Relaxed structures: P63/mmc Os(0001) on P21/c As2S3(010)

15 cells of Os(0001) on 2 of As2S3(010), with [11-20] along [100]; the film is strained by +4.0% and −2.9% in the plane and +0.0% along its normal. The learned potential PET-MAD placed the film on the substrate, for up to three pairs of terminations. DFT then relaxed up to 6 Å on each side of the interface, with the rest of the substrate held and the rest of the film rigid, and the same atoms of each slab alone.

The interface (As32Os90S48), relaxed in r2SCAN+rVV10:
170
Lattice="-8.5155 0 0 -4.1694 -11.4716 0 0 0 44.8" pbc="T T F"
S -8.269 -6.819 7.345
S -4.011 -6.819 7.345
S -8.32 -1.748 7.25
S -4.062 -1.748 7.25
As -6.829 -0.158 7.926
As -2.571 -0.158 7.926
As -11.022 -8.392 8.027
As -6.764 -8.392 8.027
S -5.958 -4.296 8.25
S -1.7 -4.296 8.25
S -8.049 -10.034 8.972
S -3.792 -10.034 8.972
As -8.935 -2.654 9.228
As -4.678 -2.654 9.228
As -8.915 -5.86 9.287
As -4.657 -5.86 9.287
S -6.197 -1.087 9.875
S -1.94 -1.087 9.875
S -10.401 -7.466 10.001
S -6.143 -7.466 10.001
S -6.403 -3.988 12.058
S -2.145 -3.988 12.058
S -10.605 -10.332 12.237
S -6.347 -10.332 12.237
As -7.877 -5.584 12.788
As -3.619 -5.584 12.788
As -7.857 -8.779 12.912
As -3.599 -8.779 12.912
S -8.759 -1.402 13.055
S -4.501 -1.402 13.055
S -10.843 -7.137 13.89
S -6.585 -7.137 13.89
As -5.772 -3.043 14.034
As -1.515 -3.043 14.034
As -9.961 -11.32 14.158
As -5.704 -11.32 14.158
S -8.521 -4.596 14.708
S -4.263 -4.596 14.708
S -8.487 -9.724 14.888
S -4.229 -9.724 14.888
S -8.455 -1.748 16.862
S -4.198 -1.748 16.862
S -8.422 -6.875 17.042
S -4.164 -6.875 17.042
As -6.981 -0.152 17.592
As -2.724 -0.152 17.592
As -11.17 -8.428 17.716
As -6.912 -8.428 17.716
S -6.099 -4.334 17.86
S -1.842 -4.334 17.86
S -8.184 -10.07 18.695
S -3.926 -10.07 18.695
As -9.086 -2.692 18.839
As -4.828 -2.692 18.839
As -9.066 -5.888 18.963
As -4.808 -5.888 18.963
S -6.338 -1.14 19.513
S -2.08 -1.14 19.513
S -10.54 -7.484 19.693
S -6.282 -7.484 19.693
S -2.579 -3.865 21.729
S -6.523 -3.917 21.841
As -3.769 -5.57 21.939
As -7.945 -5.429 21.975
S -10.872 -10.327 22.096
S -6.91 -10.265 22.284
As -3.663 -8.751 22.421
As -8.382 -8.703 22.457
S -10.916 -6.934 23.121
S -6.93 -7.027 23.154
As -2.604 -2.904 24.437
As -6.263 -10.906 24.548
S -0.779 -1.389 24.515
S -3.954 -1.105 24.57
S -4.387 -9.306 24.956
As -6.476 -2.82 24.964
As -6.523 -0.029 25.047
S -9.16 -8.838 25.244
S -4.956 -5.46 25.189
S -9.205 -4.705 25.238
Os -12.187 -10.58 26.84
Os -7.824 -3.713 26.845
Os -2.232 -3.721 26.818
Os -9.225 -10.576 26.88
Os -5.097 -3.733 26.862
Os -3.677 -1.404 26.944
Os -0.843 -1.415 26.946
Os -6.444 -10.616 27.031
Os -10.716 -8.259 26.973
Os -7.814 -8.275 27.018
Os -5.037 -8.337 27.001
Os -6.373 -6.048 26.989
Os -3.657 -6.042 27.01
Os -9.294 -6.043 27.056
Os -6.475 -1.45 27.059
Os -9.277 -9.069 29.047
Os -3.595 -9.079 29.039
Os -6.468 -4.461 29.026
Os -3.603 -4.466 29.044
Os -7.938 -2.2 29.034
Os -2.242 -2.202 29.018
Os -7.854 -11.355 29.053
Os -4.984 -11.364 29.059
Os -10.676 -11.332 29.077
Os -6.43 -9.06 29.102
Os -10.716 -6.782 29.095
Os -7.851 -6.763 29.091
Os -5.03 -6.76 29.093
Os -9.324 -4.474 29.076
Os -5.026 -2.189 29.082
Os -12.105 -10.61 31.198
Os -9.254 -10.603 31.192
Os -6.419 -10.615 31.204
Os -10.701 -8.319 31.22
Os -7.865 -8.308 31.2
Os -5.001 -8.309 31.197
Os -9.294 -6.015 31.21
Os -6.454 -6.007 31.205
Os -3.606 -6.011 31.204
Os -7.889 -3.719 31.18
Os -5.051 -3.73 31.184
Os -2.22 -3.711 31.186
Os -6.491 -1.427 31.177
Os -3.638 -1.426 31.19
Os -0.819 -1.431 31.209
Os -10.669 -11.37 33.368
Os -7.831 -11.37 33.368
Os -4.992 -11.37 33.368
Os -9.268 -9.075 33.368
Os -6.429 -9.075 33.368
Os -3.591 -9.075 33.368
Os -10.704 -6.781 33.368
Os -7.866 -6.781 33.368
Os -5.027 -6.781 33.368
Os -9.303 -4.487 33.368
Os -6.464 -4.487 33.368
Os -3.626 -4.487 33.368
Os -7.901 -2.192 33.368
Os -5.063 -2.192 33.368
Os -2.224 -2.192 33.368
Os -12.095 -10.618 35.543
Os -9.256 -10.618 35.543
Os -6.418 -10.618 35.543
Os -10.693 -8.324 35.543
Os -7.855 -8.324 35.543
Os -5.016 -8.324 35.543
Os -9.292 -6.03 35.543
Os -6.453 -6.03 35.543
Os -3.615 -6.03 35.543
Os -7.89 -3.735 35.543
Os -5.052 -3.735 35.543
Os -2.213 -3.735 35.543
Os -6.489 -1.441 35.543
Os -3.65 -1.441 35.543
Os -0.811 -1.441 35.543
Os -10.675 -11.344 37.625
Os -7.836 -11.344 37.625
Os -4.998 -11.344 37.625
Os -9.273 -9.05 37.625
Os -6.434 -9.05 37.625
Os -3.596 -9.05 37.625
Os -10.71 -6.756 37.625
Os -7.871 -6.756 37.625
Os -5.033 -6.756 37.625
Os -9.308 -4.461 37.625
Os -6.47 -4.461 37.625
Os -3.631 -4.461 37.625
Os -7.907 -2.167 37.625
Os -5.068 -2.167 37.625
Os -2.23 -2.167 37.625

The strained slab of P63/mmc Os(0001) alone (Os90), relaxed in r2SCAN+rVV10:
90
Lattice="-8.5155 0 0 -4.1694 -11.4716 0 0 0 24" pbc="T T F"
Os -12.11 -10.594 6.694
Os -9.271 -10.594 6.694
Os -6.433 -10.593 6.694
Os -10.709 -8.299 6.694
Os -7.87 -8.299 6.694
Os -5.032 -8.299 6.694
Os -9.307 -6.005 6.694
Os -6.468 -6.005 6.694
Os -3.63 -6.005 6.694
Os -7.906 -3.711 6.694
Os -5.067 -3.711 6.694
Os -2.228 -3.711 6.694
Os -6.504 -1.416 6.694
Os -3.666 -1.416 6.694
Os -0.827 -1.416 6.694
Os -10.687 -11.338 8.755
Os -7.849 -11.338 8.755
Os -5.01 -11.338 8.755
Os -9.286 -9.043 8.755
Os -6.447 -9.043 8.755
Os -3.609 -9.043 8.755
Os -10.723 -6.749 8.755
Os -7.884 -6.749 8.755
Os -5.046 -6.749 8.755
Os -9.321 -4.455 8.755
Os -6.483 -4.455 8.755
Os -3.644 -4.455 8.755
Os -7.92 -2.16 8.755
Os -5.081 -2.16 8.755
Os -2.243 -2.16 8.755
Os -12.109 -10.59 10.906
Os -9.271 -10.59 10.906
Os -6.432 -10.59 10.906
Os -10.708 -8.295 10.906
Os -7.869 -8.295 10.906
Os -5.031 -8.295 10.906
Os -9.306 -6.001 10.906
Os -6.468 -6.001 10.906
Os -3.629 -6.001 10.906
Os -7.904 -3.707 10.906
Os -5.066 -3.707 10.906
Os -2.227 -3.707 10.906
Os -6.503 -1.412 10.906
Os -3.664 -1.412 10.906
Os -0.826 -1.412 10.906
Os -10.684 -11.354 13.076
Os -7.846 -11.354 13.076
Os -5.007 -11.354 13.076
Os -9.283 -9.059 13.076
Os -6.444 -9.059 13.076
Os -3.606 -9.059 13.076
Os -10.72 -6.765 13.076
Os -7.881 -6.765 13.076
Os -5.043 -6.765 13.076
Os -9.318 -4.471 13.076
Os -6.479 -4.471 13.076
Os -3.641 -4.471 13.076
Os -7.917 -2.176 13.076
Os -5.078 -2.176 13.076
Os -2.239 -2.176 13.076
Os -12.11 -10.602 15.251
Os -9.271 -10.602 15.251
Os -6.433 -10.602 15.251
Os -10.708 -8.308 15.251
Os -7.87 -8.308 15.251
Os -5.031 -8.308 15.251
Os -9.307 -6.014 15.251
Os -6.468 -6.014 15.251
Os -3.63 -6.014 15.251
Os -7.905 -3.719 15.251
Os -5.067 -3.719 15.251
Os -2.228 -3.719 15.251
Os -6.504 -1.425 15.251
Os -3.665 -1.425 15.251
Os -0.827 -1.425 15.251
Os -10.69 -11.329 17.332
Os -7.851 -11.329 17.332
Os -5.013 -11.329 17.332
Os -9.288 -9.034 17.332
Os -6.45 -9.034 17.332
Os -3.611 -9.034 17.332
Os -10.725 -6.74 17.332
Os -7.886 -6.74 17.332
Os -5.048 -6.74 17.332
Os -9.323 -4.446 17.332
Os -6.485 -4.446 17.332
Os -3.647 -4.446 17.332
Os -7.922 -2.151 17.332
Os -5.083 -2.151 17.332
Os -2.245 -2.151 17.332
